Relaxed crystal structures

ZrB12 (Fm-3m), relaxed in PBE:
{"group": "Fm-3m", "cell": {"a": 7.4}, "sites": [["Zr", "4a", 0, 0, 0], ["B", "48i", 0.5, 0.1696, 0.1696]]}

YB12 (Fm-3m), relaxed in PBE:
{"group": "Fm-3m", "cell": {"a": 7.495}, "sites": [["Y", "4a", 0, 0, 0], ["B", "48i", 0.5, 0.1689, 0.1689]]}

PrB12 (Fm-3m), relaxed in PBE:
{"group": "Fm-3m", "cell": {"a": 7.597}, "sites": [["Pr", "4a", 0, 0, 0], ["B", "48i", 0.5, 0.1683, 0.1683]]}

GdB12 (Fm-3m), relaxed in PBE:
{"group": "Fm-3m", "cell": {"a": 7.51}, "sites": [["Gd", "4a", 0, 0, 0], ["B", "48i", 0.5, 0.1687, 0.1687]]}

LaB12 (Fm-3m), relaxed in PBE:
{"group": "Fm-3m", "cell": {"a": 7.625}, "sites": [["La", "4a", 0, 0, 0], ["B", "48i", 0.5, 0.168, 0.168]]}

SrB12 (Fm-3m), relaxed in PBE:
{"group": "Fm-3m", "cell": {"a": 7.61}, "sites": [["Sr", "4a", 0, 0, 0], ["B", "48i", 0.5, 0.1675, 0.1675]]}

CaB12 (Fm-3m), relaxed in PBE:
{"group": "Fm-3m", "cell": {"a": 7.515}, "sites": [["Ca", "4a", 0, 0, 0], ["B", "48i", 0.5, 0.1681, 0.1681]]}

LuB12 (Fm-3m), relaxed in PBE:
{"group": "Fm-3m", "cell": {"a": 7.453}, "sites": [["Lu", "4a", 0, 0, 0], ["B", "48i", 0.5, 0.1691, 0.1691]]}

NdB12 (Fm-3m), relaxed in PBE:
{"group": "Fm-3m", "cell": {"a": 7.575}, "sites": [["Nd", "4a", 0, 0, 0], ["B", "48i", 0.5, 0.1684, 0.1684]]}

ThB12 (Fm-3m), relaxed in PBE:
{"group": "Fm-3m", "cell": {"a": 7.597}, "sites": [["Th", "4a", 0, 0, 0], ["B", "48i", 0.5, 0.1687, 0.1687]]}
